Relaxed structures from a DFT study of an adatom of Cl on free-standing monolayer PdSe2 (pentagonal)

They can include metastable forms and reference structures, such as a clean host or a free molecule. Learned potentials proposed many of the starting structures, and made any amorphous part.

A slab (ClPd24Se48, charge +1, net moment 2 μB), relaxed in HSE06:
73
Lattice="17.0428 11.6918 0 -17.0428 11.6918 0 0 0 17" pbc="T T F"
Se 2.827 4.307 6.848
Se 4.433 7.238 6.838
Se -8.527 10.158 6.841
Se 2.829 10.159 6.85
Se 8.515 10.168 6.847
Se -12.616 13.076 6.848
Se -6.917 13.089 6.843
Se -8.524 16.009 6.828
Se -2.841 4.308 6.915
Se -6.92 7.239 6.868
Se -1.243 7.229 6.863
Se 10.13 7.249 6.862
Se -14.23 10.148 6.902
Se -2.844 10.168 6.869
Se -1.239 13.088 6.873
Se 4.433 13.09 6.874
Se 10.131 13.091 6.897
Se -2.839 16.024 6.911
Se 2.824 16.012 6.911
Se 8.519 16.006 6.874
Se 4.426 18.922 6.906
Se -1.232 1.363 6.963
Se 14.194 10.151 7.036
Se -1.226 18.926 6.99
Pd -0.616 3.62 7.644
Pd 5.056 3.62 7.564
Pd -9.143 6.549 7.606
Pd -3.463 6.547 7.617
Pd 2.216 6.544 7.583
Pd 7.9 6.549 7.571
Pd -11.985 9.468 7.598
Pd -6.307 9.473 7.592
Pd -0.623 9.466 7.598
Pd 5.054 9.467 7.575
Pd 10.729 9.475 7.621
Pd -14.824 12.394 7.64
Pd -9.143 12.395 7.571
Pd -3.464 12.397 7.603
Pd 2.213 12.388 7.603
Pd 7.898 12.395 7.601
Pd -6.308 15.317 7.59
Pd -0.62 15.315 7.643
Pd 5.056 15.316 7.617
Pd 10.738 15.322 7.633
Pd 13.576 12.392 7.707
Pd -3.468 18.239 7.672
Pd 2.215 18.239 7.683
Pd -0.619 21.149 7.853
Se 5.677 5.849 8.291
Se -0.001 5.862 8.349
Se -9.759 8.789 8.332
Se -4.085 8.784 8.33
Se 1.603 8.773 8.323
Se 7.277 8.781 8.317
Se -11.363 11.702 8.308
Se -5.692 11.708 8.323
Se -0.009 11.696 8.345
Se 5.674 11.691 8.318
Se -9.762 14.63 8.305
Se -4.093 14.622 8.342
Se -5.706 17.546 8.345
Se -4.088 2.944 8.389
Se 1.621 2.943 8.36
Se -5.689 5.869 8.355
Se 11.335 11.707 8.388
Se 1.6 14.608 8.367
Se 7.281 14.627 8.35
Se -0.002 17.528 8.443
Se 5.684 17.541 8.352
Se -4.133 20.452 8.432
Se 0.022 0.062 8.494
Se 1.675 20.475 8.463
Cl -1.137 20.634 10.172

A slab (ClPd24Se48, net moment 1 μB), relaxed in HSE06:
73
Lattice="17.0428 11.6918 0 -17.0428 11.6918 0 0 0 17" pbc="T T F"
Se 4.429 7.244 6.536
Se 2.829 10.166 6.542
Se -2.848 4.3 6.633
Se 2.839 4.317 6.57
Se -6.934 7.232 6.594
Se -1.256 7.225 6.585
Se 10.109 7.237 6.566
Se -14.23 10.162 6.641
Se -8.54 10.157 6.591
Se -2.858 10.153 6.569
Se 8.511 10.164 6.569
Se 14.188 10.162 6.605
Se -12.636 13.067 6.637
Se -6.94 13.078 6.57
Se -1.258 13.079 6.556
Se 4.43 13.088 6.563
Se 10.113 13.084 6.594
Se -8.537 16.003 6.564
Se -2.857 16.003 6.565
Se 2.827 16.007 6.575
Se 8.51 16.005 6.592
Se -1.256 18.925 6.58
Se 4.424 18.934 6.603
Se -1.241 1.385 6.672
Pd 5.049 3.624 7.305
Pd -9.156 6.544 7.33
Pd -3.474 6.541 7.339
Pd 2.209 6.549 7.277
Pd 7.886 6.548 7.294
Pd -6.316 9.467 7.32
Pd -0.633 9.464 7.296
Pd 5.046 9.471 7.287
Pd 10.726 9.466 7.316
Pd -9.157 12.391 7.324
Pd -3.476 12.388 7.3
Pd 2.208 12.392 7.292
Pd 7.888 12.392 7.315
Pd -6.317 15.311 7.302
Pd -0.637 15.308 7.301
Pd 5.046 15.315 7.316
Pd 10.727 15.314 7.339
Pd -3.478 18.232 7.31
Pd 2.202 18.232 7.328
Pd -0.641 21.15 7.348
Pd -0.647 3.629 7.419
Pd -12 9.47 7.354
Pd -14.842 12.369 7.439
Pd 13.566 12.386 7.361
Se 5.661 5.862 8.017
Se 1.595 8.781 8.018
Se 7.263 8.777 8.032
Se -5.696 11.702 8.046
Se -0.013 11.697 8.026
Se 5.663 11.7 8.037
Se -9.774 14.63 8.05
Se -4.096 14.619 8.038
Se 1.584 14.618 8.04
Se -5.7 17.542 8.041
Se -4.105 2.926 8.1
Se 1.561 2.916 8.131
Se -5.698 5.856 8.076
Se -0.004 5.883 8.084
Se -9.775 8.775 8.07
Se -4.094 8.779 8.053
Se -11.366 11.699 8.095
Se 11.34 11.693 8.071
Se 7.264 14.62 8.058
Se -0.022 17.535 8.051
Se 5.666 17.543 8.067
Se 1.574 20.45 8.093
Se -4.101 20.459 8.061
Se -0.031 23.358 8.146
Cl 1.134 2.647 10.464

A slab (ClPd24Se48, net moment 1 μB), relaxed in HSE06:
73
Lattice="17.0428 11.6918 0 -17.0428 11.6918 0 0 0 17" pbc="T T F"
Se 10.132 7.247 6.544
Se 4.45 7.253 6.536
Se 2.851 10.173 6.529
Se 8.534 10.174 6.541
Se -1.234 13.09 6.532
Se 4.453 13.099 6.531
Se -2.834 16.016 6.538
Se 2.85 16.022 6.539
Se -2.82 4.314 6.626
Se 2.864 4.33 6.583
Se -6.908 7.247 6.571
Se -1.229 7.236 6.585
Se -14.206 10.179 6.63
Se -8.515 10.172 6.575
Se -2.832 10.164 6.555
Se 14.214 10.177 6.585
Se -12.612 13.083 6.64
Se -6.917 13.09 6.557
Se 10.139 13.097 6.562
Se -8.516 16.014 6.557
Se 8.536 16.019 6.558
Se -1.232 18.941 6.553
Se 4.448 18.951 6.574
Se -1.214 1.4 6.665
Pd 5.076 3.637 7.312
Pd -9.132 6.556 7.3
Pd -3.45 6.554 7.33
Pd 2.232 6.563 7.283
Pd 7.91 6.561 7.282
Pd -11.976 9.483 7.338
Pd -6.292 9.48 7.304
Pd -0.608 9.479 7.288
Pd 5.071 9.484 7.27
Pd 10.749 9.478 7.289
Pd -9.133 12.404 7.315
Pd -3.452 12.4 7.281
Pd 2.232 12.405 7.265
Pd 7.912 12.405 7.281
Pd 13.591 12.399 7.344
Pd -6.293 15.324 7.285
Pd -0.613 15.321 7.27
Pd 5.069 15.328 7.278
Pd 10.751 15.327 7.313
Pd -3.453 18.246 7.284
Pd 2.227 18.245 7.298
Pd -0.617 21.162 7.33
Pd -0.622 3.642 7.421
Pd -14.817 12.381 7.44
Se 5.689 5.878 8.018
Se -9.75 8.785 8.048
Se -4.07 8.792 8.04
Se 1.619 8.798 8.015
Se 7.29 8.794 8.013
Se -5.67 11.715 8.031
Se 0.012 11.715 8.007
Se 5.688 11.716 8.008
Se 11.361 11.706 8.042
Se -9.746 14.642 8.05
Se -4.07 14.634 8.015
Se 1.609 14.633 8.006
Se 7.288 14.634 8.021
Se 0.003 17.547 8.02
Se -5.674 17.556 8.019
Se 5.69 17.554 8.032
Se -4.078 20.472 8.036
Se -4.085 2.937 8.084
Se 1.583 2.926 8.14
Se -5.677 5.868 8.055
Se 0.018 5.896 8.089
Se -11.339 11.708 8.089
Se 1.599 20.459 8.074
Se -0.008 23.368 8.139
Cl 1.159 2.65 10.471

A slab (ClPd24Se48, charge -1), relaxed in HSE06:
73
Lattice="17.0428 11.6918 0 -17.0428 11.6918 0 0 0 17" pbc="T T F"
Se 4.419 7.261 6.449
Se -2.859 4.306 6.545
Se 2.803 4.318 6.465
Se -1.268 7.239 6.494
Se 10.121 7.253 6.53
Se -2.865 10.174 6.512
Se 2.815 10.196 6.487
Se 8.517 10.186 6.514
Se -12.631 13.078 6.484
Se -6.941 13.09 6.505
Se -1.264 13.103 6.539
Se -8.534 16.022 6.488
Se -1.229 1.36 6.637
Se -6.963 7.248 6.56
Se -14.254 10.114 6.619
Se -8.561 10.155 6.568
Se 4.399 13.144 6.577
Se 10.109 13.098 6.567
Se -2.832 16.05 6.605
Se 8.49 16.026 6.584
Se 14.241 10.155 6.676
Se 2.794 16.081 6.736
Se -1.214 18.929 6.779
Se 4.32 18.971 6.765
Pd 5.029 3.633 7.187
Pd 2.205 6.56 7.193
Pd 7.883 6.563 7.214
Pd -0.643 9.472 7.23
Pd 5.035 9.489 7.207
Pd -9.165 12.407 7.248
Pd -0.633 3.626 7.281
Pd -3.481 6.55 7.255
Pd -9.175 6.565 7.337
Pd -6.326 9.479 7.274
Pd 10.726 9.481 7.288
Pd -14.827 12.392 7.281
Pd -3.485 12.402 7.258
Pd 2.189 12.408 7.289
Pd 7.88 12.407 7.274
Pd -6.324 15.323 7.25
Pd 10.72 15.329 7.3
Pd -12.013 9.499 7.371
Pd 13.578 12.393 7.352
Pd -0.64 15.317 7.367
Pd 5.03 15.35 7.379
Pd -3.479 18.252 7.38
Pd -0.621 21.17 7.541
Pd 2.148 18.265 7.619
Se 5.653 5.87 7.918
Se 1.585 8.786 7.943
Se 7.25 8.789 7.949
Se -9.801 14.642 7.943
Se -4.101 2.947 8.036
Se 1.6 2.952 7.985
Se -5.696 5.871 8.017
Se -0.003 5.869 7.959
Se -4.098 8.785 7.985
Se -5.709 11.715 7.991
Se -0.035 11.694 7.993
Se 5.655 11.706 7.985
Se 11.341 11.707 8.043
Se -11.39 11.752 8.002
Se -4.112 14.627 8.008
Se 7.264 14.627 8.05
Se -5.724 17.547 8.023
Se 0.041 0.034 8.148
Se -9.78 8.799 8.084
Se 1.566 14.604 8.119
Se 5.666 17.571 8.136
Se -4.119 20.484 8.098
Se -0.07 17.496 8.271
Se 1.552 20.505 8.471
Cl 0.301 19.815 10.551

A slab (ClPd24Se48, charge +1), relaxed in rev-vdW-DF2:
73
Lattice="17.0348 11.7633 0 -17.0348 11.7633 0 0 0 18" pbc="T T F"
Se 2.891 4.403 7.274
Se -1.254 1.407 7.392
Se -2.9 4.344 7.429
Se -6.917 7.286 7.432
Se -1.271 7.305 7.373
Se 4.458 7.311 7.36
Se 10.124 7.291 7.434
Se -14.207 10.183 7.379
Se -8.523 10.231 7.432
Se -2.858 10.239 7.415
Se 2.844 10.248 7.371
Se 8.51 10.232 7.423
Se 14.16 10.211 7.416
Se -12.524 13.121 7.351
Se -6.907 13.167 7.421
Se -1.244 13.173 7.414
Se 4.449 13.177 7.415
Se 10.119 13.175 7.436
Se -8.513 16.12 7.396
Se -2.856 16.109 7.425
Se 2.831 16.105 7.419
Se 8.504 16.108 7.443
Se -1.242 19.044 7.421
Se 4.457 19.033 7.415
Pd 5.07 3.636 8.094
Pd 2.208 6.598 8.085
Pd -14.773 12.425 8.136
Pd -0.67 3.677 8.181
Pd -9.142 6.586 8.208
Pd -3.474 6.591 8.198
Pd 7.891 6.593 8.178
Pd -11.98 9.52 8.185
Pd -6.302 9.529 8.202
Pd -0.622 9.532 8.15
Pd 5.061 9.537 8.168
Pd 10.733 9.529 8.208
Pd -9.137 12.473 8.191
Pd -3.467 12.473 8.2
Pd 2.217 12.472 8.173
Pd 7.894 12.468 8.204
Pd 13.569 12.46 8.196
Pd -6.3 15.409 8.194
Pd -0.625 15.408 8.19
Pd 5.056 15.411 8.204
Pd 10.728 15.412 8.22
Pd -3.465 18.348 8.204
Pd 2.219 18.345 8.181
Pd -0.634 21.287 8.176
Se 1.564 2.913 8.597
Se -0.027 5.938 8.916
Se 5.655 5.876 8.901
Se 1.616 8.829 8.893
Se -17.034 11.761 8.921
Se -0.009 11.765 8.943
Se -9.756 14.723 8.928
Se 1.593 20.582 8.946
Se -4.087 2.933 8.992
Se -5.701 5.896 8.988
Se -9.759 8.827 8.966
Se -4.074 8.833 8.963
Se 7.282 8.832 8.962
Se -11.359 11.762 8.962
Se -5.692 11.772 8.977
Se 5.663 11.769 8.961
Se 11.347 11.768 8.975
Se -4.075 14.712 8.976
Se 1.602 14.705 8.961
Se 7.278 14.705 8.986
Se -5.691 17.646 8.977
Se -0.007 17.646 8.961
Se 5.666 17.649 8.983
Se -4.078 20.586 8.984
Cl 2.138 3.395 10.726

A slab (ClPd24Se48, net moment 1 μB), relaxed in rev-vdW-DF2:
73
Lattice="17.0348 11.7633 0 -17.0348 11.7633 0 0 0 18" pbc="T T F"
Se 2.816 4.346 7.311
Se -6.913 7.279 7.328
Se -1.241 7.282 7.331
Se 4.432 7.293 7.287
Se 10.128 7.294 7.303
Se -8.529 10.224 7.301
Se -2.847 10.231 7.319
Se 2.821 10.238 7.313
Se 8.508 10.238 7.302
Se -12.611 13.162 7.309
Se -6.912 13.166 7.287
Se -1.233 13.181 7.342
Se 4.433 13.182 7.338
Se -8.525 16.112 7.276
Se 8.511 16.108 7.349
Se -1.227 1.379 7.448
Se -2.846 4.331 7.379
Se -14.239 10.217 7.386
Se 10.132 13.171 7.359
Se -2.836 16.125 7.361
Se 2.815 16.126 7.396
Se 4.422 19.044 7.383
Se 14.192 10.213 7.512
Se -1.22 19.056 7.477
Pd 7.894 6.588 8.048
Pd 5.051 3.645 8.055
Pd -9.14 6.587 8.107
Pd -3.463 6.584 8.113
Pd 2.215 6.59 8.08
Pd -11.985 9.527 8.106
Pd -6.304 9.526 8.079
Pd -0.625 9.526 8.093
Pd 5.05 9.529 8.067
Pd 10.725 9.527 8.104
Pd -9.141 12.469 8.056
Pd -3.464 12.471 8.089
Pd 2.212 12.47 8.111
Pd 7.893 12.469 8.095
Pd -6.305 15.406 8.064
Pd -0.621 15.412 8.149
Pd 5.052 15.413 8.128
Pd 10.734 15.41 8.134
Pd -0.617 3.645 8.151
Pd -14.818 12.474 8.152
Pd 13.569 12.463 8.216
Pd -3.469 18.348 8.163
Pd 2.211 18.357 8.212
Pd -0.616 21.281 8.371
Se 5.669 5.885 8.816
Se 7.277 8.823 8.828
Se -11.362 11.775 8.844
Se -5.696 11.769 8.841
Se -9.754 14.711 8.816
Se -4.083 2.953 8.935
Se 1.627 2.965 8.899
Se -5.691 5.894 8.888
Se -0.004 5.896 8.879
Se -9.752 8.833 8.856
Se -4.079 8.831 8.859
Se 1.606 8.828 8.856
Se -0.014 11.761 8.874
Se 5.667 11.761 8.856
Se 11.321 11.76 8.92
Se -4.09 14.704 8.864
Se 1.6 14.697 8.918
Se 7.28 14.702 8.883
Se -5.714 17.64 8.859
Se 5.679 17.647 8.904
Se 0.021 0.059 9.04
Se -0.013 17.631 8.989
Se -4.135 20.564 8.97
Se 1.684 20.603 9.03
Cl -1.121 20.709 10.724

A slab (ClPd24Se48, charge -1), relaxed in rev-vdW-DF2:
73
Lattice="17.0348 11.7633 0 -17.0348 11.7633 0 0 0 18" pbc="T T F"
Se 4.436 7.275 6.983
Se 10.121 7.286 7.003
Se 2.817 10.226 6.977
Se 8.517 10.237 6.996
Se -1.242 13.16 7.011
Se 4.442 13.183 6.974
Se 10.139 13.177 7.044
Se -2.849 16.11 7.016
Se 2.828 16.133 7.011
Se 8.523 16.125 7.043
Se -1.235 19.058 7.034
Se 2.808 4.297 7.088
Se -6.907 7.292 7.092
Se -1.212 7.255 7.123
Se -8.536 10.235 7.103
Se -2.848 10.212 7.059
Se 14.218 10.262 7.079
Se -6.934 13.167 7.071
Se -8.542 16.096 7.065
Se 4.425 19.095 7.093
Se -1.19 1.394 7.228
Se -2.8 4.333 7.151
Se -14.226 10.281 7.214
Se -12.684 13.197 7.233
Pd 5.047 9.527 7.732
Pd 2.222 12.472 7.749
Pd -9.141 6.59 7.837
Pd 2.231 6.578 7.798
Pd 7.893 6.59 7.781
Pd -0.615 9.521 7.82
Pd 10.734 9.525 7.781
Pd -3.46 12.462 7.804
Pd 7.897 12.474 7.768
Pd -6.304 15.409 7.811
Pd -0.624 15.401 7.777
Pd 5.052 15.416 7.77
Pd 10.741 15.409 7.838
Pd -3.464 18.348 7.784
Pd 2.206 18.353 7.834
Pd 5.05 3.663 7.888
Pd -3.447 6.578 7.883
Pd -11.987 9.547 7.914
Pd -6.301 9.531 7.854
Pd -9.152 12.475 7.875
Pd 13.577 12.471 7.892
Pd -0.622 21.286 7.88
Pd -0.609 3.647 8.01
Pd -14.865 12.482 8.103
Se 7.265 8.831 8.517
Se 0.008 11.768 8.545
Se 5.663 11.767 8.507
Se 1.607 14.704 8.533
Se 7.272 14.704 8.546
Se -5.681 5.877 8.627
Se 5.66 5.922 8.566
Se -9.753 8.82 8.638
Se -4.071 8.827 8.617
Se 1.624 8.828 8.551
Se -5.68 11.773 8.601
Se 11.334 11.754 8.59
Se -9.755 14.721 8.645
Se -4.071 14.707 8.562
Se -0.026 17.634 8.566
Se 5.664 17.641 8.58
Se -5.692 17.654 8.554
Se -4.08 20.583 8.56
Se -4.083 2.944 8.658
Se 0.05 5.893 8.682
Se -11.363 11.781 8.694
Se 1.586 20.564 8.677
Se -0.055 23.481 8.798
Se 1.57 2.967 8.959
Cl 0.202 2.3 11.026
